Relaxed surfaces of PtNi (P2/m)

Miller indices refer to the conventional cell with roughly a = 6.5 Å, b = 2.7 Å, c = 22.8 Å, beta = 92.0°. A slab's termination, or an adsorbate's site, needn't be the most stable one. Unless it was free, the lattice is the bulk crystal's, which may come from another functional.

A (001) slab (15 Ni and 15 Pt atoms, net moment 18.2 μB), relaxed in r2SCAN with the first 15 atoms held:
30
Lattice="2.7082 0 0 0 6.4654 0 0 0 36.1617" pbc="T T F"
Ni 1.354 0.884 6.137
Pt 0 2.993 6.645
Ni 1.354 5.173 7.233
Ni 0 0.774 8.097
Ni 1.354 2.852 8.795
Pt 0 5.08 9.46
Ni 1.354 0.683 10.185
Pt 0 2.773 10.965
Ni 1.354 4.903 11.714
Pt 0 0.567 12.502
Ni 1.354 2.657 13.238
Pt 0 4.756 13.934
Ni 1.354 0.427 14.723
Pt 0 2.564 15.513
Ni 1.354 4.662 16.209
Pt 0 0.289 16.947
Ni 1.354 2.415 17.735
Pt 0 4.541 18.476
Ni 1.354 0.167 19.26
Pt 0 2.235 19.993
Ni 1.354 4.478 20.655
Ni 0 0.07 21.414
Ni 1.354 2.099 22.182
Pt 0 4.374 22.797
Ni 1.354 6.456 23.585
Pt 0 2.029 24.354
Pt 1.354 4.35 25.184
Pt 0 0.014 26.195
Pt 1.354 2.131 26.935
Pt 0 4.293 27.624

A (001) slab with H2O added as an adsorbate (2 H, 45 Ni, 1 O and 45 Pt atoms, net moment 54 μB), relaxed in r2SCAN with the first 45 atoms held:
93
Lattice="2.7082 6.4654 0 -8.1245 0 0 0 0 36.1617" pbc="T T F"
Pt -5.416 4.298 6.04
Pt -2.708 4.298 6.04
Pt 0 4.298 6.04
Pt -6.77 2.135 6.73
Pt -4.062 2.135 6.73
Pt -1.354 2.135 6.73
Pt -5.416 0.019 7.469
Pt -2.708 0.019 7.469
Pt 0 0.019 7.469
Pt -4.062 4.353 8.478
Pt -1.354 4.353 8.478
Pt 1.354 4.353 8.478
Pt -5.416 2.033 9.316
Pt -2.708 2.033 9.316
Pt 0 2.033 9.316
Ni -4.062 6.458 10.075
Ni -1.354 6.458 10.075
Ni 1.354 6.458 10.075
Pt -5.416 4.378 10.865
Pt -2.708 4.378 10.865
Pt 0 4.378 10.865
Ni -6.77 2.109 11.491
Ni -4.062 2.109 11.491
Ni -1.354 2.109 11.491
Ni -5.416 0.078 12.245
Ni -2.708 0.078 12.245
Ni 0 0.078 12.245
Ni -4.062 4.489 13
Ni -1.354 4.489 13
Ni 1.354 4.489 13
Pt -5.416 2.239 13.674
Pt -2.708 2.239 13.674
Pt 0 2.239 13.674
Ni -6.77 0.171 14.4
Ni -4.062 0.171 14.4
Ni -1.354 0.171 14.4
Pt -5.416 4.547 15.179
Pt -2.708 4.547 15.179
Pt 0 4.547 15.179
Ni -6.77 2.416 15.929
Ni -4.062 2.416 15.929
Ni -1.354 2.416 15.929
Pt -5.416 0.288 16.717
Pt -2.708 0.288 16.717
Pt 0 0.288 16.717
Ni -4.062 4.663 17.452
Ni -1.354 4.663 17.452
Ni 1.354 4.663 17.451
Pt -5.417 2.566 18.15
Pt -2.709 2.565 18.151
Pt 0 2.565 18.151
Ni -6.771 0.429 18.935
Ni -4.064 0.429 18.935
Ni -1.355 0.428 18.932
Pt -5.418 4.759 19.731
Pt -2.711 4.759 19.73
Pt -0.001 4.759 19.732
Ni -6.77 2.666 20.426
Ni -4.067 2.666 20.428
Ni -1.356 2.667 20.425
Pt -2.709 0.575 21.148
Pt -0.002 0.575 21.148
Pt -5.419 0.573 21.153
Ni -4.068 4.914 21.959
Ni -1.355 4.915 21.953
Ni 1.355 4.915 21.959
Pt -5.42 2.776 22.706
Pt -2.708 2.78 22.697
Pt -0.003 2.782 22.698
Ni -4.055 0.691 23.446
Ni -1.355 0.685 23.448
Ni -6.788 0.689 23.452
Pt -5.414 5.089 24.208
Pt -2.711 5.094 24.19
Pt -0.012 5.097 24.199
Ni -6.785 2.851 24.874
Ni -4.055 2.856 24.866
Ni -1.357 2.854 24.87
Ni -5.416 0.791 25.529
Ni -2.693 0.773 25.583
Ni -0.026 0.755 25.588
Ni 1.33 5.14 26.358
Ni -4.036 5.183 26.434
Ni -1.363 5.18 26.429
Pt -5.416 3.031 27.018
Pt -2.712 3.016 27.012
Pt -0.01 3.007 27.02
Ni -6.733 0.921 27.49
Ni -4.103 0.915 27.495
Ni -1.362 0.888 27.654
H 0.596 5.399 28.996
H 2.123 5.41 28.976
O 1.357 5.982 29.16

A (001) slab with H2O added as an adsorbate (2 H, 45 Ni, 1 O and 45 Pt atoms, net moment 54.1 μB), relaxed in r2SCAN with the first 45 atoms held:
93
Lattice="2.7082 6.4654 0 -8.1245 0 0 0 0 36.1617" pbc="T T F"
Ni -6.77 0.884 6.137
Ni -4.062 0.884 6.137
Ni -1.354 0.884 6.137
Pt -5.416 2.993 6.645
Pt -2.708 2.993 6.645
Pt 0 2.993 6.645
Ni -4.062 5.173 7.233
Ni -1.354 5.173 7.233
Ni 1.354 5.173 7.233
Ni -5.416 0.774 8.097
Ni -2.708 0.774 8.097
Ni 0 0.774 8.097
Ni -6.77 2.852 8.795
Ni -4.062 2.852 8.795
Ni -1.354 2.852 8.795
Pt -5.416 5.08 9.46
Pt -2.708 5.08 9.46
Pt 0 5.08 9.46
Ni -6.77 0.683 10.185
Ni -4.062 0.683 10.185
Ni -1.354 0.683 10.185
Pt -5.416 2.773 10.965
Pt -2.708 2.773 10.965
Pt 0 2.773 10.965
Ni -4.062 4.903 11.714
Ni -1.354 4.903 11.714
Ni 1.354 4.903 11.714
Pt -5.416 0.567 12.502
Pt -2.708 0.567 12.502
Pt 0 0.567 12.502
Ni -6.77 2.657 13.238
Ni -4.062 2.657 13.238
Ni -1.354 2.657 13.238
Pt -5.416 4.756 13.934
Pt -2.708 4.756 13.934
Pt 0 4.756 13.934
Ni -6.77 0.427 14.723
Ni -4.062 0.427 14.723
Ni -1.354 0.427 14.723
Pt -5.416 2.564 15.513
Pt -2.708 2.564 15.513
Pt 0 2.564 15.513
Ni -4.062 4.662 16.209
Ni -1.354 4.662 16.209
Ni 1.354 4.662 16.209
Pt -5.416 0.287 16.946
Pt -2.708 0.287 16.946
Pt 0 0.287 16.946
Ni -6.77 2.413 17.733
Ni -4.062 2.413 17.733
Ni -1.353 2.413 17.733
Pt -5.417 4.539 18.476
Pt -2.708 4.54 18.478
Pt 0 4.54 18.477
Ni -6.77 0.164 19.258
Ni -4.061 0.164 19.257
Ni -1.352 0.164 19.258
Pt -5.415 2.232 19.989
Pt -2.707 2.232 19.988
Pt 0.002 2.232 19.989
Ni -4.064 4.469 20.656
Ni -1.351 4.472 20.658
Ni 1.359 4.471 20.657
Ni -5.415 0.066 21.404
Ni -2.705 0.064 21.402
Ni 0.002 0.063 21.406
Ni -6.768 2.095 22.173
Ni -4.059 2.098 22.173
Ni -1.355 2.093 22.173
Pt -5.414 4.376 22.804
Pt -2.708 4.375 22.794
Pt 0.002 4.362 22.796
Ni -4.055 6.455 23.577
Ni -1.348 6.459 23.57
Ni 1.345 6.454 23.573
Pt -5.414 2.028 24.346
Pt 0 2.034 24.348
Pt -2.707 2.035 24.35
Pt -4.066 4.346 25.198
Pt 1.358 4.347 25.195
Pt -1.354 4.363 25.173
Pt 0.005 0.022 26.116
Pt -5.416 0.024 26.209
Pt -2.713 0.026 26.199
Pt -6.755 2.157 26.936
Pt -4.076 2.158 26.929
Pt -1.35 2.127 26.952
Pt -2.697 4.295 27.614
Pt -0.011 4.296 27.611
Pt -5.419 4.328 27.756
H -7.33 0.069 29.048
H -0.726 0.111 29.033
O -5.399 6.015 29.311

A (001) slab with NH3 added as an adsorbate (3 H, 1 N, 45 Ni and 45 Pt atoms, net moment 54.1 μB), relaxed in r2SCAN with the first 45 atoms held:
94
Lattice="2.7082 6.4654 0 -8.1245 0 0 0 0 36.1617" pbc="T T F"
Ni -6.77 0.884 6.137
Ni -4.062 0.884 6.137
Ni -1.354 0.884 6.137
Pt -5.416 2.993 6.645
Pt -2.708 2.993 6.645
Pt 0 2.993 6.645
Ni -4.062 5.173 7.233
Ni -1.354 5.173 7.233
Ni 1.354 5.173 7.233
Ni -5.416 0.774 8.097
Ni -2.708 0.774 8.097
Ni 0 0.774 8.097
Ni -6.77 2.852 8.795
Ni -4.062 2.852 8.795
Ni -1.354 2.852 8.795
Pt -5.416 5.08 9.46
Pt -2.708 5.08 9.46
Pt 0 5.08 9.46
Ni -6.77 0.683 10.185
Ni -4.062 0.683 10.185
Ni -1.354 0.683 10.185
Pt -5.416 2.773 10.965
Pt -2.708 2.773 10.965
Pt 0 2.773 10.965
Ni -4.062 4.903 11.714
Ni -1.354 4.903 11.714
Ni 1.354 4.903 11.714
Pt -5.416 0.567 12.502
Pt -2.708 0.567 12.502
Pt 0 0.567 12.502
Ni -6.77 2.657 13.238
Ni -4.062 2.657 13.238
Ni -1.354 2.657 13.238
Pt -5.416 4.756 13.934
Pt -2.708 4.756 13.934
Pt 0 4.756 13.934
Ni -6.77 0.427 14.723
Ni -4.062 0.427 14.723
Ni -1.354 0.427 14.723
Pt -5.416 2.564 15.513
Pt -2.708 2.564 15.513
Pt 0 2.564 15.513
Ni -4.062 4.662 16.209
Ni -1.354 4.662 16.209
Ni 1.354 4.662 16.209
Pt -5.416 0.287 16.946
Pt -2.708 0.287 16.946
Pt 0 0.287 16.945
Ni -6.77 2.413 17.733
Ni -4.061 2.412 17.734
Ni -1.353 2.413 17.734
Pt -5.416 4.538 18.474
Pt -2.707 4.54 18.478
Pt 0.001 4.54 18.477
Ni -6.769 0.164 19.258
Ni -4.06 0.165 19.256
Ni -1.351 0.164 19.258
Pt -5.414 2.233 19.989
Pt -2.705 2.233 19.989
Pt 0.003 2.232 19.99
Ni -4.066 4.471 20.655
Ni -1.351 4.477 20.655
Ni 1.363 4.474 20.656
Ni -5.415 0.068 21.405
Ni -2.702 0.067 21.402
Ni 0.003 0.064 21.408
Ni -6.767 2.094 22.174
Ni -4.057 2.098 22.174
Ni -1.353 2.091 22.175
Pt -5.412 4.376 22.805
Pt -2.706 4.373 22.787
Pt 0.003 4.36 22.788
Ni 1.344 6.449 23.576
Ni -4.051 6.451 23.579
Ni -1.345 6.456 23.568
Pt -5.411 2.025 24.346
Pt -2.705 2.034 24.353
Pt 0.002 2.037 24.351
Pt -4.064 4.339 25.199
Pt 1.361 4.34 25.195
Pt -1.353 4.363 25.168
Pt 0.007 0.021 26.096
Pt -5.413 0.025 26.209
Pt -2.709 0.021 26.191
Pt -6.747 2.16 26.94
Pt -4.078 2.159 26.933
Pt -1.347 2.123 26.953
Pt -2.691 4.291 27.609
Pt -0.011 4.292 27.608
Pt -5.418 4.355 27.783
H -0.773 0.056 29.082
H -4.552 6.458 29.122
N -5.396 5.904 29.246
H -5.432 5.535 30.189

A (001) slab with NH3 added as an adsorbate (3 H, 1 N, 45 Ni and 45 Pt atoms, net moment 54.2 μB), relaxed in r2SCAN with the first 45 atoms held:
94
Lattice="2.7082 6.4654 0 -8.1245 0 0 0 0 36.1617" pbc="T T F"
Ni -6.77 0.884 6.137
Ni -4.062 0.884 6.137
Ni -1.354 0.884 6.137
Pt -5.416 2.993 6.645
Pt -2.708 2.993 6.645
Pt 0 2.993 6.645
Ni -4.062 5.173 7.233
Ni -1.354 5.173 7.233
Ni 1.354 5.173 7.233
Ni -5.416 0.774 8.097
Ni -2.708 0.774 8.097
Ni 0 0.774 8.097
Ni -6.77 2.852 8.795
Ni -4.062 2.852 8.795
Ni -1.354 2.852 8.795
Pt -5.416 5.08 9.46
Pt -2.708 5.08 9.46
Pt 0 5.08 9.46
Ni -6.77 0.683 10.185
Ni -4.062 0.683 10.185
Ni -1.354 0.683 10.185
Pt -5.416 2.773 10.965
Pt -2.708 2.773 10.965
Pt 0 2.773 10.965
Ni -4.062 4.903 11.714
Ni -1.354 4.903 11.714
Ni 1.354 4.903 11.714
Pt -5.416 0.567 12.502
Pt -2.708 0.567 12.502
Pt 0 0.567 12.502
Ni -6.77 2.657 13.238
Ni -4.062 2.657 13.238
Ni -1.354 2.657 13.238
Pt -5.416 4.756 13.934
Pt -2.708 4.756 13.934
Pt 0 4.756 13.934
Ni -6.77 0.427 14.723
Ni -4.062 0.427 14.723
Ni -1.354 0.427 14.723
Pt -5.416 2.564 15.513
Pt -2.708 2.564 15.513
Pt 0 2.564 15.513
Ni -4.062 4.662 16.209
Ni -1.354 4.662 16.209
Ni 1.354 4.662 16.209
Pt -5.416 0.287 16.947
Pt -2.708 0.287 16.946
Pt 0 0.287 16.946
Ni -6.769 2.412 17.732
Ni -4.061 2.413 17.735
Ni -1.355 2.413 17.733
Pt -5.418 4.54 18.48
Pt -2.707 4.539 18.48
Pt 0 4.538 18.471
Ni -6.768 0.164 19.259
Ni -4.058 0.164 19.261
Ni -1.355 0.162 19.261
Pt -5.415 2.231 19.989
Pt -2.706 2.231 19.993
Pt 0.002 2.23 19.987
Ni -4.061 4.478 20.648
Ni -1.339 4.467 20.659
Ni 1.344 4.466 20.659
Ni -5.408 0.062 21.407
Ni -2.705 0.061 21.414
Ni -0.003 0.062 21.408
Ni -6.77 2.092 22.177
Ni -4.064 2.089 22.176
Ni -1.345 2.09 22.176
Pt -5.416 4.366 22.788
Pt -2.705 4.368 22.786
Pt 0.003 4.374 22.814
Ni -1.352 6.447 23.592
Ni 1.358 6.449 23.594
Ni -4.061 6.453 23.569
Pt -5.415 2.027 24.348
Pt -2.704 2.041 24.333
Pt 0.003 2.022 24.358
Pt -4.063 4.347 25.158
Pt -1.347 4.335 25.215
Pt 1.35 4.33 25.215
Pt -5.418 0.003 26.182
Pt -2.705 0.018 26.155
Pt 0.001 0.002 26.201
Pt -6.763 2.104 26.949
Pt -4.06 2.111 26.938
Pt -1.359 2.109 26.95
Pt -5.388 4.279 27.619
Pt -2.736 4.281 27.616
Pt 0.001 4.319 27.652
N 0.005 3.865 29.73
H 0.543 3.013 29.855
H -0.949 3.712 30.038
H 0.43 4.613 30.265

A (001) slab with NH3 added as an adsorbate (3 H, 1 N, 45 Ni and 45 Pt atoms, net moment 53.9 μB), relaxed in r2SCAN with the first 45 atoms held:
94
Lattice="2.7082 6.4654 0 -8.1245 0 0 0 0 36.1617" pbc="T T F"
Pt -5.416 4.298 6.04
Pt -2.708 4.298 6.04
Pt 0 4.298 6.04
Pt -6.77 2.135 6.73
Pt -4.062 2.135 6.73
Pt -1.354 2.135 6.73
Pt -5.416 0.019 7.469
Pt -2.708 0.019 7.469
Pt 0 0.019 7.469
Pt -4.062 4.353 8.478
Pt -1.354 4.353 8.478
Pt 1.354 4.353 8.478
Pt -5.416 2.033 9.316
Pt -2.708 2.033 9.316
Pt 0 2.033 9.316
Ni -4.062 6.458 10.075
Ni -1.354 6.458 10.075
Ni 1.354 6.458 10.075
Pt -5.416 4.378 10.865
Pt -2.708 4.378 10.865
Pt 0 4.378 10.865
Ni -6.77 2.109 11.491
Ni -4.062 2.109 11.491
Ni -1.354 2.109 11.491
Ni -5.416 0.078 12.245
Ni -2.708 0.078 12.245
Ni 0 0.078 12.245
Ni -4.062 4.489 13
Ni -1.354 4.489 13
Ni 1.354 4.489 13
Pt -5.416 2.239 13.674
Pt -2.708 2.239 13.674
Pt 0 2.239 13.674
Ni -6.77 0.171 14.4
Ni -4.062 0.171 14.4
Ni -1.354 0.171 14.4
Pt -5.416 4.547 15.179
Pt -2.708 4.547 15.179
Pt 0 4.547 15.179
Ni -6.77 2.416 15.929
Ni -4.062 2.416 15.929
Ni -1.354 2.416 15.929
Pt -5.416 0.288 16.717
Pt -2.708 0.288 16.717
Pt 0 0.288 16.717
Ni -4.063 4.663 17.452
Ni -1.354 4.664 17.453
Ni 1.354 4.664 17.453
Pt -5.417 2.565 18.15
Pt -2.709 2.566 18.15
Pt 0 2.565 18.15
Ni -6.771 0.427 18.931
Ni -4.062 0.429 18.934
Ni -1.357 0.428 18.935
Pt -5.418 4.758 19.734
Pt -2.709 4.758 19.733
Pt -0.003 4.757 19.733
Ni -6.772 2.666 20.424
Ni -4.062 2.667 20.426
Ni -1.358 2.666 20.426
Pt -5.418 0.575 21.145
Pt -2.711 0.572 21.149
Pt -0.001 0.575 21.145
Ni -4.061 4.914 21.964
Ni -1.362 4.913 21.966
Ni 1.355 4.915 21.962
Pt -5.418 2.78 22.697
Pt -2.712 2.775 22.707
Pt -0.001 2.779 22.696
Ni -6.77 0.679 23.437
Ni -4.076 0.677 23.44
Ni -1.352 0.681 23.436
Pt -5.423 5.091 24.216
Pt -2.709 5.083 24.23
Pt -0.003 5.089 24.208
Ni -4.077 2.85 24.871
Ni -6.772 2.859 24.862
Ni -1.35 2.853 24.866
Ni -2.711 0.795 25.521
Ni -5.463 0.781 25.571
Ni 0.036 0.794 25.561
Ni -4.088 5.17 26.416
Ni -1.339 5.192 26.442
Ni 1.354 5.192 26.437
Pt -5.427 3.002 27.018
Pt -2.712 3.031 27.012
Pt -0.001 3.011 27.011
Ni -4.028 0.919 27.476
Ni -1.392 0.92 27.474
Ni -6.783 0.83 27.612
N -6.788 0.411 29.575
H -4.895 6.314 29.796
H -3.257 6.327 29.804
H -6.798 1.241 30.157
